Relaxed structures: In0.4375Ga0.5625As/Al0.625Ga0.375As0.625Sb0.375 on GaAs(001)

Each layer is strained to the substrate's lattice, and an alloy is one quasirandom cell.

Bulk Al0.625Ga0.375As0.625Sb0.375, strained in its (001) plane (10 Al, 10 As, 6 Ga and 6 Sb atoms), relaxed in r2SCAN+rVV10:
32
Lattice="7.9917 0 0 0 7.9917 0 0 0 12.0255" pbc="T T T"
Al 0.095 0.123 0.727
Ga 7.975 3.916 0.836
Ga 4.017 3.993 0.945
Al 3.865 7.989 0.857
As 1.937 0.041 2.331
Sb 6.019 0.02 2.3
As 1.965 3.969 2.306
As 6.032 3.951 2.318
Ga 1.899 5.988 3.708
Al 1.986 2.014 3.807
Ga 6.1 5.885 3.758
Ga 5.996 2.083 3.859
As 3.991 2.042 5.251
As 7.991 2.027 5.261
As 0.005 5.957 5.257
Sb 3.998 5.971 5.255
Al 7.911 7.988 6.628
Al 4.109 0.124 6.737
Al 7.987 3.988 6.724
Al 3.995 3.891 6.834
Sb 1.978 0.027 8.225
As 6.046 0.039 8.218
As 1.958 3.928 8.178
As 6.027 3.968 8.217
Al 2.003 5.841 9.64
Ga 5.998 5.996 9.617
Al 6.104 2.007 9.71
Al 1.886 2.113 9.787
Sb 4.005 2.029 11.285
As 7.98 2.05 11.282
Sb 0.005 5.97 11.271
Sb 3.997 5.956 11.278

A superlattice of the two layers (13 Al, 40 As, 25 Ga, 10 In and 8 Sb atoms), relaxed in r2SCAN:
96
Lattice="7.9917 0 0 0 7.9917 0 0 0 36.1134" pbc="T T T"
In 7.97 7.979 0.715
Ga 4.009 0.06 0.81
Ga 3.989 3.943 0.798
In 0.001 4.007 0.753
As 5.922 0.024 2.338
As 5.899 3.98 2.31
As 2.087 4.059 2.278
As 2.063 7.924 2.267
Ga 2.05 5.986 3.746
Ga 5.944 5.983 3.73
In 2.019 1.999 3.831
Ga 5.952 2.018 3.78
As 7.987 5.918 5.103
As 4.005 5.997 5.233
As 7.865 2.088 5.27
As 4.107 1.992 5.366
Ga 4.025 4.033 6.708
Ga 7.944 4.052 6.703
In 7.955 7.949 6.737
Ga 4.042 7.951 6.72
As 2.001 4.006 8.069
As 2.116 0.002 8.174
As 5.97 4.105 8.192
As 5.882 7.89 8.295
In 2.079 2.033 9.776
In 5.933 2.026 9.776
In 2.065 5.969 9.777
Ga 5.931 5.974 9.769
As 7.884 5.992 11.181
As 0.008 1.995 11.306
As 4.111 5.973 11.411
As 4.011 2.011 11.543
Ga 4.051 4.035 12.915
In 7.931 4.035 12.869
Ga 4.042 7.946 12.9
In 7.95 7.946 12.877
As 2.079 4.117 14.315
As 2.09 7.866 14.352
As 5.907 4.001 14.507
As 5.905 7.985 14.497
In 2.043 2.019 15.81
Ga 5.942 1.997 15.925
Ga 2.032 5.964 15.874
Ga 5.958 5.994 15.938
As 7.936 2.013 17.335
As 0.025 5.979 17.306
As 3.965 5.976 17.38
As 4.044 2.011 17.456
Al 0.08 0.007 18.71
Ga -0.001 3.992 18.782
Al 3.895 7.971 18.794
Ga 3.993 4.015 18.864
As 1.959 0.024 20.273
As 1.968 3.981 20.265
As 6.021 3.993 20.251
Sb 6.012 7.978 20.288
Al 1.984 2.007 21.749
Ga 1.919 5.991 21.679
Ga 6 2.098 21.786
Ga 6.082 5.875 21.763
As 3.994 2.046 23.201
As 7.989 2.03 23.209
As 0.014 5.955 23.225
Sb 3.989 5.969 23.262
Al 7.911 0.002 24.591
Al 4.106 0.139 24.715
Al 0 3.985 24.69
Al 3.992 3.877 24.817
Sb 1.97 0.03 26.206
As 6.051 0.044 26.19
As 1.952 3.923 26.161
As 6.034 3.963 26.19
Al 1.992 5.838 27.627
Ga 6.005 5.996 27.593
Al 6.116 2.007 27.691
Al 1.876 2.114 27.776
Sb 4.009 2.032 29.251
As 7.978 2.053 29.286
Sb 0 5.968 29.281
Sb 3.999 5.95 29.251
Al 3.866 0.001 30.843
Al 0.097 0.131 30.764
Ga 7.966 3.912 30.892
Ga 4.031 3.986 30.948
Sb 5.995 0.041 32.316
As 1.965 0.05 32.344
As 1.996 3.96 32.328
As 6.005 3.934 32.382
Ga 1.941 5.99 33.713
Al 2.03 2.012 33.847
Ga 6.076 5.91 33.773
Ga 5.942 2.055 33.949
As 0.019 2.016 35.223
As 0.019 5.974 35.186
Sb 4.005 5.992 35.325
As 3.961 2.007 35.419
